Relaxed surfaces of Nb7S12F (Cm)

Miller indices refer to the conventional cell with roughly a = 11.6 Å, b = 20.1 Å, c = 14.3 Å, beta = 82.2°. A slab's termination, or an adsorbate's site, needn't be the most stable one. Unless it was free, the lattice is the bulk crystal's, which may come from another functional.

A (001) slab (4 F, 28 Nb and 48 S atoms), relaxed in r2SCAN+rVV10 with the first 27 atoms held:
80
Lattice="11.6179 0 0 5.7973 10.0681 0 0 0 26.3787" pbc="T T F"
Nb 5.799 3.338 11.682
Nb 11.629 6.708 11.682
Nb 5.802 10.06 11.702
S 3.88 0.001 13.323
S 9.68 0.002 13.337
S 12.583 1.68 13.337
S 3.872 3.348 13.344
S 9.676 3.359 13.319
S 6.764 5.022 13.324
S 9.688 6.713 13.324
S 15.478 6.706 13.323
S 12.582 8.384 13.344
S 6.765 1.683 13.351
S 12.581 5.045 13.351
S 6.763 8.398 13.379
Nb 11.594 0.042 14.913
Nb 2.923 1.624 14.901
Nb 8.744 1.735 14.898
Nb 5.799 3.357 14.917
Nb 11.548 3.357 14.898
Nb 8.725 5.003 14.881
Nb 2.937 5.072 14.906
Nb 5.732 6.669 14.887
Nb 11.612 6.718 14.917
Nb 14.549 8.346 14.901
Nb 8.775 8.429 14.887
Nb 11.554 10.054 14.906
S 10.665 1.649 7.407
S 4.856 1.688 7.404
S 1.936 3.345 7.443
S 7.723 3.346 7.407
S 4.854 5.002 7.404
S 10.662 5.045 7.407
S 7.743 6.702 7.443
S 13.529 6.702 7.404
S 4.85 8.404 7.404
S 10.659 8.358 7.404
S 7.712 10.059 7.404
S 13.55 10.06 7.443
Nb 9.684 3.346 8.9
Nb 3.875 6.704 8.895
Nb 9.672 10.055 8.895
Nb 0.977 1.677 8.991
Nb 6.786 1.657 8.989
Nb 3.862 3.345 8.988
Nb 6.783 5.033 8.989
Nb 12.593 5.014 8.989
Nb 9.668 6.702 8.989
Nb 6.779 8.37 8.989
Nb 12.589 8.39 8.988
Nb 15.475 10.058 8.991
S 4.784 1.567 10.503
S 10.6 1.762 10.51
S 1.937 3.347 10.532
S 7.853 3.345 10.51
S 10.598 4.932 10.51
S 4.784 5.118 10.505
S 7.743 6.702 10.533
S 13.67 6.704 10.503
S 4.785 8.287 10.511
S 10.592 8.476 10.505
S 7.846 10.057 10.511
S 13.548 10.059 10.532
S 9.659 0.012 16.431
S 6.78 1.668 16.426
S 12.585 1.704 16.431
S 3.856 3.345 16.434
S 6.778 5.031 16.428
S 12.586 5.026 16.426
S 9.673 6.705 16.428
S 6.773 8.38 16.428
S 12.593 8.396 16.434
S 3.879 0 16.475
S 9.668 3.373 16.46
S 3.861 6.707 16.475
Nb 6.773 8.381 18.818
F 1.433 0.04 19.317
F 6.308 6.666 19.349
F 8.491 7.928 19.349
F 16.666 8.846 19.317

A (001) slab (4 F, 28 Nb and 48 S atoms), relaxed in r2SCAN+rVV10 with the first 27 atoms held:
80
Lattice="11.6179 0 0 5.7973 10.0681 0 0 0 26.416" pbc="T T F"
Nb 2.897 1.674 11.442
Nb 14.519 8.393 11.442
Nb 5.815 0.007 11.531
Nb 11.604 0.024 11.534
Nb 8.7 1.682 11.546
Nb 5.806 3.341 11.54
Nb 11.617 3.368 11.546
Nb 8.708 5.034 11.459
Nb 14.507 5.032 11.531
Nb 5.79 6.687 11.533
Nb 11.622 6.704 11.54
Nb 8.731 8.387 11.533
S 3.806 3.257 13.05
S 6.768 8.39 13.028
S 12.694 8.395 13.05
S 3.822 0.096 13.05
S 1.073 1.679 13.062
S 6.77 1.675 13.082
S 9.623 3.451 13.066
S 6.875 5.028 13.064
S 12.585 5.037 13.082
S 9.627 6.619 13.064
S 15.425 6.804 13.05
S 15.425 9.976 13.062
Nb 4.823 5.027 14.234
Nb 10.652 8.397 14.234
Nb 10.646 1.681 14.254
F 1.429 0.043 7.076
F 6.306 6.673 7.056
F 8.485 7.933 7.056
F 16.665 8.851 7.076
Nb 6.769 8.388 7.582
S 9.682 0.038 9.949
S 12.551 1.697 9.949
S 3.877 3.368 9.947
S 3.871 6.685 9.938
S 12.562 8.389 9.947
S 9.691 10.049 9.938
S 6.778 1.68 9.991
S 9.685 3.344 9.959
S 6.749 5.017 9.953
S 12.577 5.033 9.991
S 9.7 6.723 9.953
S 6.768 8.389 9.983
S 11.614 0.006 15.894
S 2.902 1.68 15.884
S 8.718 1.679 15.9
S 5.797 3.366 15.896
S 11.61 3.351 15.9
S 2.905 5.035 15.896
S 8.708 5.034 15.882
S 5.794 6.706 15.888
S 11.605 6.724 15.896
S 8.712 8.393 15.888
S 14.511 8.392 15.884
S 11.603 10.063 15.896
Nb 7.762 6.67 17.448
Nb 1.962 0.045 17.451
Nb 4.787 1.679 17.454
Nb 10.648 1.678 17.472
Nb 1.957 3.312 17.456
Nb 7.765 3.402 17.453
Nb 4.834 5.037 17.469
Nb 10.592 5.037 17.453
Nb 13.571 6.757 17.454
Nb 10.638 8.392 17.469
Nb 16.397 8.39 17.451
Nb 13.568 10.025 17.456
S 5.813 0.01 18.983
S 2.901 1.678 19.018
S 8.7 1.681 18.985
S 5.808 3.35 18.982
S 11.618 3.367 18.985
S 8.705 5.038 19.015
S 14.506 5.036 18.983
S 5.807 6.723 18.979
S 11.614 6.707 18.982
S 8.691 8.39 18.979
S 14.513 8.391 19.018
S 5.803 10.059 18.981
